Relaxed surfaces of NiCo2Ga3 (P21/m)

Miller indices refer to the conventional cell with roughly a = 7.0 Å, b = 4.1 Å, c = 5.0 Å, beta = 89.9°. A slab's termination, or an adsorbate's site, needn't be the most stable one. Unless it was free, the lattice is the bulk crystal's, which may come from another functional.

A (010) slab (8 Co, 12 Ga and 4 Ni atoms, net moment 0.7 μB), relaxed in RPBE:
24
Lattice="5.0665 0 0 0.0263 7.1643 0 0 0 20.2382" pbc="T T F"
Ga 0.014 1.818 6.821
Ga 1.705 6.558 6.804
Ga 3.387 4.159 6.868
Co 2.544 1.769 7.12
Co 0.859 4.19 7.124
Ni 4.238 6.576 7.107
Ni 0.849 0.591 9.13
Ga 3.378 0.61 9.069
Ga 1.713 2.999 9.08
Co 4.241 2.97 9.13
Ga 5.073 5.346 9.068
Co 2.542 5.396 9.127
Co 2.551 1.768 11.112
Co 0.851 4.194 11.108
Ni 4.243 6.573 11.108
Ga 0.02 1.819 11.17
Ga 3.38 4.165 11.158
Ga 1.715 6.555 11.169
Ni 0.855 0.589 13.131
Co 4.233 2.974 13.115
Co 2.549 5.395 13.118
Ga 3.387 0.607 13.435
Ga 1.706 3.005 13.37
Ga 5.079 5.347 13.417

A (010) slab with H added as an adsorbate (8 Co, 12 Ga, 1 H and 4 Ni atoms, net moment 0.6 μB), relaxed in RPBE with the first 12 atoms held:
25
Lattice="5.0665 0 0 0.0263 7.1643 0 0 0 20.2382" pbc="T T F"
Ga 0.014 1.818 5.572
Ga 3.387 4.159 5.618
Ga 1.705 6.558 5.554
Co 2.544 1.769 5.87
Co 0.859 4.19 5.874
Ni 4.238 6.575 5.857
Ga 3.378 0.61 7.819
Ga 1.713 2.999 7.83
Ga 5.073 5.346 7.818
Ni 0.849 0.591 7.88
Co 4.241 2.97 7.88
Co 2.542 5.396 7.877
Co 2.537 1.769 9.872
Ga 5.061 1.824 9.936
Co 0.854 4.197 9.863
Ga 3.379 4.164 9.872
Ga 1.74 6.552 9.928
Ni 4.255 6.568 9.868
Ni 0.869 0.589 11.886
Co 4.142 3.065 11.896
Co 2.642 5.32 11.894
Ga 1.616 2.973 12.072
Ga 0.122 5.389 12.119
Ga 3.399 0.614 12.18
H 3.468 4.234 12.929

A (010) slab with H added as an adsorbate (8 Co, 12 Ga, 1 H and 4 Ni atoms, net moment 0.9 μB), relaxed in RPBE with the first 12 atoms held:
25
Lattice="5.0665 0 0 0.0263 7.1643 0 0 0 20.2382" pbc="T T F"
Ga 0.014 1.818 5.572
Ga 3.387 4.159 5.618
Ga 1.705 6.558 5.554
Co 2.544 1.769 5.87
Co 0.859 4.19 5.874
Ni 4.238 6.575 5.857
Ga 3.378 0.61 7.819
Ga 1.713 2.999 7.83
Ga 5.073 5.346 7.818
Ni 0.849 0.591 7.88
Co 4.241 2.97 7.88
Co 2.542 5.396 7.877
Ga 0.039 1.823 9.924
Co 2.558 1.756 9.88
Co 0.846 4.202 9.874
Ga 3.359 4.163 9.911
Ga 1.711 6.555 9.886
Ni 4.241 6.568 9.866
Ni 0.935 0.551 11.916
Co 4.226 2.975 11.87
Co 2.465 5.482 11.905
Ga 3.485 0.637 12.119
Ga 1.708 3.027 12.123
Ga 4.988 5.31 12.115
H 1.745 6.566 12.943

A (010) slab with H added as an adsorbate (8 Co, 12 Ga, 1 H and 4 Ni atoms, net moment 0.6 μB), relaxed in RPBE with the first 12 atoms held:
25
Lattice="5.0665 0 0 0.0263 7.1643 0 0 0 20.2382" pbc="T T F"
Ga 0.014 1.818 5.572
Ga 3.387 4.159 5.618
Ga 1.705 6.558 5.554
Co 2.544 1.769 5.87
Co 0.859 4.19 5.874
Ni 4.238 6.575 5.857
Ga 3.378 0.61 7.819
Ga 1.713 2.999 7.83
Ga 5.073 5.346 7.818
Ni 0.849 0.591 7.88
Co 4.241 2.97 7.88
Co 2.542 5.396 7.877
Ga 0.021 1.809 9.923
Co 2.561 1.776 9.866
Co 0.835 4.18 9.868
Ga 3.373 4.172 9.912
Ga 1.713 6.551 9.902
Ni 4.24 6.572 9.862
Ni 0.871 0.558 11.864
Co 4.221 2.967 11.926
Co 2.528 5.42 11.867
Ga 1.696 3.007 12.077
Ga 3.387 0.615 12.171
Ga 5.069 5.336 12.165
H 4.263 2.966 13.424

A (010) slab with CH3 added as an adsorbate (1 C, 8 Co, 12 Ga, 3 H and 4 Ni atoms, net moment 0.6 μB), relaxed in RPBE with the first 12 atoms held:
28
Lattice="5.0665 0 0 0.0263 7.1643 0 0 0 20.2382" pbc="T T F"
Ga 0.014 1.818 5.572
Ga 3.387 4.159 5.618
Ga 1.705 6.558 5.554
Co 2.544 1.769 5.87
Co 0.859 4.19 5.874
Ni 4.238 6.575 5.857
Ga 3.378 0.61 7.819
Ga 1.713 2.999 7.83
Ga 5.073 5.346 7.818
Ni 0.849 0.591 7.88
Co 4.241 2.97 7.88
Co 2.542 5.396 7.877
Ni 4.239 6.57 9.848
Co 2.553 1.779 9.862
Co 0.841 4.179 9.863
Ga 3.391 4.154 9.935
Ga 1.71 6.553 9.889
Ga 5.064 1.827 9.954
Co 2.513 5.411 11.846
Ni 0.873 0.553 11.858
Ga 1.694 2.993 12.026
Ga 3.38 0.585 12.126
Co 4.215 2.973 12.068
Ga 5.066 5.36 12.123
C 4.258 3.021 14.133
H 4.18 2.006 14.54
H 0.125 3.462 14.508
H 3.421 3.622 14.51
